Relaxed surfaces of CaSnO3 (Cmcm)

Miller indices refer to the conventional cell with roughly a = 3.1 Å, b = 10.4 Å, c = 7.5 Å. A slab's termination, or an adsorbate's site, needn't be the most stable one. Unless it was free, the lattice is the bulk crystal's, which may come from another functional.

A (130) slab (10 Ca, 30 O and 10 Sn atoms), relaxed in r2SCAN+rVV10:
50
Lattice="6.9567 0 0 0 7.5163 0 0 0 25.338" pbc="T T F"
O 0.038 1.879 7.294
Ca 4.585 1.879 7.57
O 2.661 0.382 7.9
O 2.661 3.376 7.9
Sn 0.685 0.098 8.101
Sn 0.685 3.661 8.101
O 5.593 4.078 8.274
O 1.224 5.637 8.275
Ca 3.638 5.637 8.283
O 5.593 7.197 8.274
O 4.924 1.879 9.827
Ca 2.626 1.879 9.874
O 0.604 0.423 10.134
O 0.604 3.335 10.134
Sn 5.505 3.767 10.355
Sn 5.505 7.507 10.355
O 3.486 4.194 10.614
O 3.486 7.08 10.614
Ca 1.533 5.637 10.79
O 6.168 5.637 10.848
O 2.828 1.879 12.148
Ca 0.505 1.879 12.177
O 5.484 0.42 12.417
O 5.484 3.338 12.417
Sn 3.443 0 12.669
Sn 3.443 3.758 12.669
O 1.403 4.178 12.921
O 1.403 7.096 12.921
O 4.059 5.637 13.19
Ca 6.382 5.637 13.161
O 0.719 1.879 14.49
Ca 5.353 1.879 14.548
O 3.401 0.436 14.724
O 3.401 3.322 14.724
Sn 1.381 0.009 14.983
Sn 1.381 3.749 14.983
O 6.282 4.181 15.204
O 6.282 7.094 15.204
O 1.962 5.637 15.511
Ca 4.261 5.637 15.464
O 1.294 0.32 17.064
Ca 3.249 1.879 17.055
O 5.663 1.879 17.063
O 1.294 3.439 17.064
Sn 6.201 3.856 17.237
Sn 6.201 7.419 17.237
O 4.226 4.14 17.438
O 4.226 7.134 17.438
Ca 2.301 5.637 17.768
O 6.849 5.637 18.044

A (011) slab (8 Ca, 24 O and 8 Sn atoms), relaxed in r2SCAN+rVV10:
40
Lattice="3.1163 0 0 0 12.7543 0 0 0 26.399" pbc="T T F"
O 1.558 1.448 7.594
O 0 11.423 7.707
O 1.558 4.966 7.992
Ca 0 2.644 8.428
Sn 1.558 12.467 8.521
Sn 0 6.136 8.605
O 1.558 7.573 8.598
Ca 0 9.499 8.882
O 0 0.535 9.813
O 1.558 10.727 9.874
O 1.558 3.219 10.373
O 0 5.831 10.57
O 0 8.852 11.332
Sn 0 3.935 11.518
Ca 1.558 0.704 11.595
Ca 1.558 7.06 11.816
Sn 1.558 10.253 11.826
O 0 11.55 12.272
O 0 2.207 12.586
O 1.558 4.798 12.678
O 0 7.155 13.721
O 1.558 9.746 13.813
O 1.558 0.403 14.127
Sn 0 1.7 14.573
Ca 0 4.893 14.583
Ca 0 11.249 14.804
Sn 1.558 8.019 14.881
O 1.558 3.101 15.067
O 1.558 6.122 15.829
O 0 8.734 16.026
O 0 1.226 16.525
O 1.558 11.418 16.586
Ca 1.558 2.454 17.517
O 0 4.38 17.801
Sn 1.558 5.817 17.794
Sn 0 12.24 17.878
Ca 1.558 9.309 17.971
O 0 6.987 18.407
O 1.558 0.53 18.692
O 0 10.505 18.805

A (131) slab (10 Ca, 30 O and 10 Sn atoms), relaxed in r2SCAN+rVV10 with the first 19 atoms held:
50
Lattice="6.9567 0 0 2.094 7.8627 0 0 0 25.4227" pbc="T T F"
Sn 0.675 1.56 10.933
O 5.586 1.891 11.294
O 2.72 5.629 11.923
O 1.273 3.197 12.004
Ca 3.58 3.2 11.993
Sn 7.631 5.153 12.036
O 5.586 4.677 12.149
Ca 4.726 7.105 12.079
O 7.033 7.109 12.068
O 0.626 0.553 12.778
Sn 5.537 0.883 13.139
O 3.492 1.213 13.5
O 7.583 4.951 14.129
Ca 1.486 2.523 14.199
O 6.136 2.52 14.21
Sn 5.537 4.475 14.242
Ca 2.632 6.428 14.286
O 4.939 6.431 14.275
O 3.492 3.999 14.356
O 5.572 4.736 7.37
O 2.164 0.643 7.462
Ca 7.758 5.064 7.577
O 6.912 7.103 7.636
Ca 6.703 0.658 7.702
O 2.852 6.111 7.748
Sn 4.929 6.576 7.7
O 4.787 1.856 8.534
Sn 2.839 2.089 8.77
O 0.8 2.54 8.956
Ca 5.631 3.805 9.508
O 3.324 3.864 9.699
Sn 2.787 5.835 9.839
O 4.805 6.315 9.757
O 2.2 7.807 9.848
O 7.704 5.362 9.934
Ca 6.857 7.78 9.923
O 2.695 1.198 10.614
O 7.63 7.743 15.018
Sn 3.535 0.231 15.344
O 1.479 0.499 15.612
O 5.422 4.205 16.333
Sn 3.379 3.722 16.366
O 4.022 1.843 16.527
O 1.408 3.36 16.473
Ca 6.383 1.872 16.566
Ca 7.352 5.469 16.647
O 2.764 5.666 16.72
O 5.542 7.022 17.145
Sn 3.612 7.358 17.388
O 7.056 0.4 18.242

A (132) slab (12 Ca, 36 O and 12 Sn atoms), relaxed in r2SCAN+rVV10:
60
Lattice="6.9567 0 0 -2.7687 8.8205 0 0 0 25.9141" pbc="T T F"
O 3.515 2.324 7.302
O -0.51 7.872 7.395
Ca 5.706 2.617 7.62
O 0.814 3.507 8.069
Sn 2.888 3.981 8.174
O 4.852 4.561 8.21
Sn -2.143 8.33 8.265
O 2.898 8.681 8.267
Ca -0.098 5.814 8.448
O 2.227 5.871 8.44
Ca 3.517 0.621 8.712
O 1.367 0.941 9.43
O 4.743 6.933 9.687
O 5.656 2.308 9.947
Sn 2.7 7.119 9.987
Sn 0.729 2.816 10.061
O 2.74 3.303 10.113
O 0.701 7.435 10.329
O 0.099 4.709 10.514
Ca 4.764 4.682 10.587
O 3.357 8.514 11.331
Ca -1.194 8.631 11.483
O 2.678 5.769 11.559
Sn 5.462 1.539 11.873
O 0.605 2.036 11.972
Sn 0.65 6 11.974
O 3.451 1.107 12.065
O -1.369 6.223 12.42
O 4.964 3.436 12.514
Ca 2.648 3.422 12.569
Ca 3.564 7.338 13.345
O 1.248 7.325 13.4
O 0.625 4.537 13.494
O 5.53 0.833 13.849
Sn -1.394 4.761 13.94
O -1.35 8.724 13.943
Sn 3.519 0.4 14.041
Ca 0.449 2.129 14.431
O 3.534 4.991 14.355
O 2.856 2.246 14.583
Ca 1.448 6.078 15.327
O -0.843 6.052 15.4
O 5.511 3.325 15.585
O 3.472 7.457 15.801
Sn 3.512 3.642 15.927
Sn -1.474 7.944 15.853
O 0.557 8.452 15.968
O 1.469 3.827 16.227
O 0.657 0.999 16.485
Ca 5.464 1.319 17.202
Ca -0.646 4.946 17.467
O 3.986 4.889 17.475
O 3.314 2.08 17.647
Sn 1.399 2.43 17.649
O 1.36 6.199 17.704
Sn 3.324 6.779 17.74
O -1.559 7.253 17.845
Ca 0.506 8.143 18.294
O -0.235 2.888 18.519
O 2.697 8.436 18.612

A (001) slab (4 Ca, 12 O and 4 Sn atoms), relaxed in r2SCAN+rVV10 with the first 7 atoms held:
20
Lattice="3.1163 0 0 1.5582 5.1521 0 0 0 28.5953" pbc="T T F"
O 3.116 3.804 12.726
Sn 0 0 13.147
O 1.558 1.348 13.569
Ca 3.116 2.644 15.026
O 1.558 4.344 15.026
O 1.558 1.348 16.484
Sn 0 0 16.905
O 1.558 4.25 7.56
Ca 3.116 2.754 7.796
O 1.558 1.322 8.913
Sn 1.558 5.113 9.362
O 3.116 3.784 9.906
O 3.116 0.795 11.249
Ca 1.558 2.499 11.305
O 3.116 3.808 17.325
O 3.116 0.81 18.789
Ca 1.558 2.5 18.798
O 3.116 3.733 20.217
Sn 1.558 5.1 20.633
O 1.558 1.018 21.294

A (001) slab (8 Ca, 24 O and 8 Sn atoms), relaxed in r2SCAN+rVV10:
40
Lattice="3.1163 0 0 0 10.3043 0 0 0 30.0527" pbc="T T F"
O 1.558 4.213 7.538
Ca 0 2.801 7.744
O 1.558 1.008 8.475
O 0 6.45 9.117
Sn 1.558 5.193 9.276
Sn 0 10.248 9.417
O 1.558 8.976 9.749
O 0 3.72 9.88
O 0 0.93 11.144
Ca 0 7.52 11.213
O 1.558 5.863 11.335
Ca 1.558 2.706 11.361
O 1.558 9.012 12.6
O 0 3.837 12.86
Sn 0 0.031 13.05
Sn 1.558 5.207 13.234
O 1.558 1.373 13.475
O 0 6.56 13.643
O 0 9.549 14.936
Ca 0 2.692 15.018
Ca 1.558 7.844 15.035
O 1.558 4.397 15.117
O 1.558 1.408 16.409
O 0 6.525 16.577
Sn 0 0.055 16.819
Sn 1.558 5.183 17.003
O 1.558 8.99 17.193
O 0 3.86 17.453
O 0 0.711 18.718
Ca 0 7.858 18.692
Ca 1.558 2.368 18.84
O 1.558 6.083 18.909
O 1.558 8.872 20.173
O 0 3.824 20.304
Sn 1.558 5.096 20.635
Sn 0 0.041 20.776
O 1.558 1.298 20.936
O 0 6.16 21.577
Ca 1.558 7.953 22.309
O 0 9.365 22.515

A (130) slab (16 Ca, 48 O and 16 Sn atoms), relaxed in r2SCAN+rVV10 with the first 28 atoms held:
80
Lattice="6.9567 0 0 0 7.5163 0 0 0 32.2619" pbc="T T F"
O 1.398 4.18 12.917
O 1.398 7.095 12.917
O 4.042 5.637 13.212
Ca 6.348 5.637 13.201
O 0.751 1.879 14.434
Ca 5.401 1.879 14.445
O 3.395 0.422 14.729
O 3.395 3.336 14.729
Sn 1.349 0 14.977
Sn 1.349 3.758 14.977
O 6.261 4.18 15.225
O 6.261 7.095 15.225
O 1.948 5.637 15.52
Ca 4.254 5.637 15.509
O 5.613 1.879 16.742
Ca 3.307 1.879 16.753
O 1.301 0.422 17.037
O 1.301 3.336 17.037
Sn 6.212 0 17.285
Sn 6.212 3.758 17.285
O 4.167 4.18 17.533
O 4.167 7.095 17.533
Ca 2.16 5.637 17.817
O 6.811 5.637 17.828
O 3.519 1.879 19.05
Ca 1.213 1.879 19.061
O 6.163 0.422 19.345
O 6.163 3.336 19.345
O 0.037 1.879 7.296
Ca 4.587 1.879 7.573
O 2.66 0.383 7.903
O 2.66 3.375 7.903
Sn 0.684 0.097 8.104
Sn 0.684 3.661 8.104
O 5.592 4.078 8.28
O 1.221 5.637 8.274
Ca 3.63 5.637 8.296
O 5.592 7.196 8.28
O 4.928 1.879 9.831
Ca 2.634 1.879 9.873
O 0.604 0.421 10.135
O 0.604 3.337 10.135
Sn 5.503 3.771 10.36
Sn 5.503 7.504 10.36
O 3.483 4.197 10.619
O 3.483 7.078 10.619
Ca 1.52 5.637 10.807
O 6.161 5.637 10.863
Ca 0.524 1.879 12.147
O 2.841 1.879 12.15
O 5.482 0.415 12.417
O 5.482 3.343 12.417
Sn 3.436 3.764 12.676
Sn 3.436 7.511 12.676
Sn 4.125 0.005 19.586
Sn 4.125 3.753 19.586
O 2.08 4.173 19.845
O 2.08 7.101 19.845
Ca 0.081 5.637 20.115
O 4.721 5.637 20.112
O 1.401 1.879 21.398
Ca 6.042 1.879 21.455
O 4.079 0.438 21.643
O 4.079 3.32 21.643
Sn 2.058 0.012 21.902
Sn 2.058 3.746 21.902
O 0 4.179 22.127
O 0 7.096 22.127
O 2.633 5.637 22.431
Ca 4.927 5.637 22.389
O 1.97 0.32 23.982
Ca 3.931 1.879 23.966
O 6.341 1.879 23.988
O 1.97 3.438 23.982
Sn 6.877 3.856 24.158
Sn 6.877 7.419 24.158
O 4.901 4.141 24.358
O 4.901 7.134 24.358
Ca 2.975 5.637 24.689
O 0.568 5.637 24.966
